Relaxed surfaces of HgAlCuZnTe4 (I-4)

Miller indices refer to the conventional cell with roughly a = 6.2 Å, c = 12.2 Å. A slab's termination, or an adsorbate's site, needn't be the most stable one. Unless it was free, the lattice is the bulk crystal's, which may come from another functional.

A (102) slab (5 Al, 5 Cu, 5 Hg, 20 Te and 5 Zn atoms), relaxed in r2SCAN+rVV10 with the first 8 atoms held:
40
Lattice="6.1707 0 0 0 17.349 0 0 0 23.1994" pbc="T T F"
Te 1.596 4.218 11.467
Zn 3.085 2.038 11.622
Al 3.085 6.375 11.622
Cu 3.085 10.712 11.622
Te 1.489 12.726 11.631
Hg 3.085 15.05 11.622
Te 1.659 8.577 11.732
Te 1.426 17.328 11.657
Te 1.243 4.418 6.999
Te 1.589 8.624 7.026
Te 1.465 12.913 7.181
Te 1.331 17.104 7.176
Hg 2.565 2.165 7.806
Zn 2.618 6.36 7.852
Al 2.649 10.788 7.913
Cu 2.585 15.061 7.909
Cu 0.152 4.176 9.309
Te 4.669 15.081 9.307
Hg 0.01 8.495 9.43
Zn 0.064 12.989 9.403
Al 0.01 17.238 9.393
Te 4.611 6.178 9.483
Te 4.761 2.11 9.552
Te 4.602 10.856 9.553
Te 4.73 10.679 13.62
Te 4.621 1.894 13.773
Te 4.479 6.469 13.841
Al 6.166 12.866 13.82
Hg 0.103 4.308 13.888
Zn 0.072 8.471 13.91
Te 4.803 15.125 13.865
Cu 0.126 17.255 13.893
Zn 2.677 15.073 15.312
Al 2.609 1.974 15.367
Cu 2.518 6.264 15.418
Hg 2.637 10.462 15.422
Te 1.381 12.952 16.03
Te 1.44 17.182 16.124
Te 1.252 8.276 16.211
Te 1.553 4.101 16.298

A (110) slab (6 Al, 6 Cu, 6 Hg, 24 Te and 6 Zn atoms), relaxed in r2SCAN+rVV10:
48
Lattice="8.7267 0 0 0 12.1934 0 0 0 27.35" pbc="T T F"
Te 4.456 10.893 6.792
Te 0.074 4.811 6.931
Zn 1.396 3.098 8.018
Cu 3.056 9.324 7.951
Te 6.831 7.904 9.024
Al 4.496 11.963 9.043
Te 6.333 1.708 9.118
Al 8.67 6.06 9.191
Te 2.174 7.555 9.376
Te 2.32 1.363 9.522
Hg 8.476 0.234 9.86
Hg 4.759 6.424 9.858
Te 8.708 4.478 11.333
Te 4.477 10.544 11.308
Cu 6.522 8.944 11.36
Zn 6.545 2.928 11.461
Cu 2.069 3.006 11.485
Zn 2.292 9.094 11.481
Te 4.286 4.351 11.617
Te 8.687 10.384 11.673
Te 2.046 1.573 13.629
Te 6.393 7.65 13.606
Hg 4.368 12.132 13.632
Te 6.697 1.553 13.744
Al 4.351 5.997 13.674
Hg 8.722 6.035 13.718
Te 2.317 7.67 13.721
Al 0.012 12.093 13.676
Te 4.403 4.287 15.677
Te 0.078 10.448 15.733
Zn 2.071 2.998 15.869
Zn 6.545 9.025 15.889
Cu 2.295 9.103 15.865
Cu 6.568 2.847 15.99
Te 8.613 4.447 16.041
Te 4.382 10.575 16.017
Hg 8.331 0.327 17.492
Hg 4.614 6.331 17.49
Te 2.044 7.459 17.828
Te 2.189 1.459 17.974
Te 6.757 7.805 18.232
Al 4.42 12.157 18.159
Te 6.259 1.807 18.326
Al 8.594 5.867 18.307
Zn 2.967 9.194 19.332
Cu 1.308 3.227 19.399
Te 4.289 10.908 20.419
Te 8.634 4.796 20.558

A (102) slab (10 Al, 10 Cu, 10 Hg, 40 Te and 10 Zn atoms), relaxed in r2SCAN+rVV10 with the first 32 atoms held:
80
Lattice="6.1707 0 0 0 34.6981 0 0 0 25.1024" pbc="T T F"
Te 1.596 4.218 11.467
Te 1.596 21.567 11.467
Zn 3.085 2.038 11.622
Al 3.085 6.375 11.622
Cu 3.085 10.712 11.622
Te 1.489 12.726 11.631
Hg 3.085 15.05 11.622
Zn 3.085 19.387 11.622
Al 3.085 23.724 11.622
Cu 3.085 28.061 11.622
Te 1.489 30.075 11.631
Hg 3.085 32.399 11.622
Te 1.659 8.577 11.732
Te 1.426 17.328 11.657
Te 1.659 25.926 11.732
Te 1.426 34.677 11.657
Te 4.682 10.697 13.635
Te 4.682 28.046 13.635
Te 4.574 1.857 13.8
Hg 0 4.18 13.79
Te 4.511 6.459 13.825
Zn 0 8.518 13.79
Al 0 12.855 13.79
Cu 0 17.192 13.79
Te 4.574 19.206 13.8
Hg 0 21.529 13.79
Te 4.511 23.808 13.825
Zn 0 25.867 13.79
Al 0 30.204 13.79
Cu 0 34.541 13.79
Te 4.745 15.057 13.901
Te 4.745 32.406 13.901
Te 1.239 4.417 6.992
Te 1.588 8.627 7.015
Te 1.181 21.704 6.989
Te 1.454 12.907 7.19
Te 1.297 17.078 7.165
Te 1.415 30.302 7.208
Te 1.321 34.469 7.165
Hg 2.569 2.169 7.813
Zn 2.614 6.358 7.842
Hg 2.571 19.434 7.825
Al 2.647 10.781 7.919
Cu 2.572 15.053 7.917
Cu 2.573 32.432 7.918
Zn 2.912 22.901 8.228
Al 2.511 28.293 8.277
Hg 0.99 26.318 8.852
Cu 0.158 4.179 9.306
Te 4.66 15.096 9.308
Te 4.657 32.448 9.315
Hg 0.024 8.483 9.427
Zn 0.049 12.989 9.411
Al 0.001 17.256 9.405
Cu 0.091 21.674 9.356
Zn 6.121 30.287 9.435
Al 0.016 34.587 9.395
Te 4.604 6.178 9.476
Te 4.778 23.847 9.546
Te 4.764 2.114 9.559
Te 4.602 10.85 9.554
Te 4.766 19.508 9.559
Te 4.668 28.074 9.558
Zn 2.592 15.146 15.324
Al 2.541 1.958 15.379
Cu 2.509 6.277 15.358
Hg 2.572 10.486 15.442
Al 2.568 19.477 15.407
Zn 2.627 32.342 15.371
Cu 2.911 23.933 15.881
Hg 2.966 27.826 15.939
Te 1.338 12.992 16.03
Te 1.362 17.295 16.038
Te 1.362 34.49 16.047
Te 1.194 8.27 16.115
Te 1.374 30.184 16.057
Te 1.501 4.118 16.221
Te 1.594 21.685 16.198
Te 0.744 25.656 16.329
Te 4.172 25.656 17.279

A (103) slab (3 Al, 3 Cu, 3 Hg, 12 Te and 3 Zn atoms), relaxed in r2SCAN+rVV10 with the first 10 atoms held:
24
Lattice="6.1707 0 0 -3.0853 11.0835 0 0 0 24.1337" pbc="T T F"
Te -1.426 5.492 10.215
Cu 0 7.607 10.524
Te -1.596 9.58 10.927
Hg 3.085 0.777 11.373
Te 1.426 3.005 11.853
Zn 3.085 5.03 12.221
Te 1.596 7.198 12.496
Al 3.085 9.284 13.07
Te 4.745 0.338 13.609
Cu 0 2.454 13.919
Te 1.182 3.773 7.319
Cu 2.872 2.27 8.139
Te 1.073 8.158 8.175
Hg 2.582 5.916 8.542
Te 4.798 1.182 9.118
Zn 2.571 9.767 9.342
Al 0.048 3.359 9.629
Te 4.604 4.488 14.289
Zn 2.586 0.063 15.014
Hg 0.121 6.868 14.962
Te -1.781 8.937 15.308
Al 2.561 4.275 15.866
Te 1.368 2.023 16.106
Te 1.637 6.201 17.158

A (101) slab (6 Al, 6 Cu, 6 Hg, 24 Te and 6 Zn atoms), relaxed in r2SCAN+rVV10 with the first 22 atoms held:
48
Lattice="7.4972 0 0 -2.4184 11.2479 0 0 0 30.7774" pbc="T T F"
Te 0.123 1.765 11.946
Te 2.663 7.389 11.946
Hg 4.958 1.147 12.636
Hg 0 6.771 12.636
Te 3.609 3.507 13.382
Te -1.349 9.131 13.382
Cu 1.209 2.839 14.012
Cu 3.749 8.463 14.012
Te -0.017 4.958 14.795
Te 2.522 10.581 14.795
Al 4.958 4.532 15.389
Al 0 10.156 15.389
Te 1.122 1.127 15.926
Te 3.661 6.751 15.926
Zn 6.167 0.601 16.765
Zn 1.209 6.225 16.765
Te 5.081 2.912 17.452
Te 0.123 8.536 17.452
Hg 2.418 2.293 18.142
Hg 4.958 7.917 18.142
Te 1.07 4.654 18.888
Te 3.609 10.278 18.888
Te 1.431 7.947 7.651
Te 6.128 2.722 7.76
Hg 7.039 0.296 8.172
Cu -0.558 7.441 8.996
Cu 4.067 2.072 9.101
Te 2.473 4.027 9.08
Te 5.105 9.229 9.368
Al 2.432 8.855 9.763
Al 0.081 3.44 9.874
Te 1.274 11.193 10.411
Te 6.154 5.58 10.492
Zn 3.61 5.039 11.173
Zn -1.18 10.709 11.261
Cu 1.222 9.591 19.497
Cu 6.2 3.873 19.586
Te 2.429 0.456 20.319
Te 4.859 6.046 20.29
Al 7.341 0.257 20.833
Al 2.366 5.444 21.013
Te 0.966 7.741 21.302
Zn 3.689 2.261 21.742
Te 6.249 2.419 21.714
Zn -1.608 7.822 21.783
Hg 2.705 9.143 22.765
Te 2.401 4.006 23.076
Te 5.248 9.953 23.07
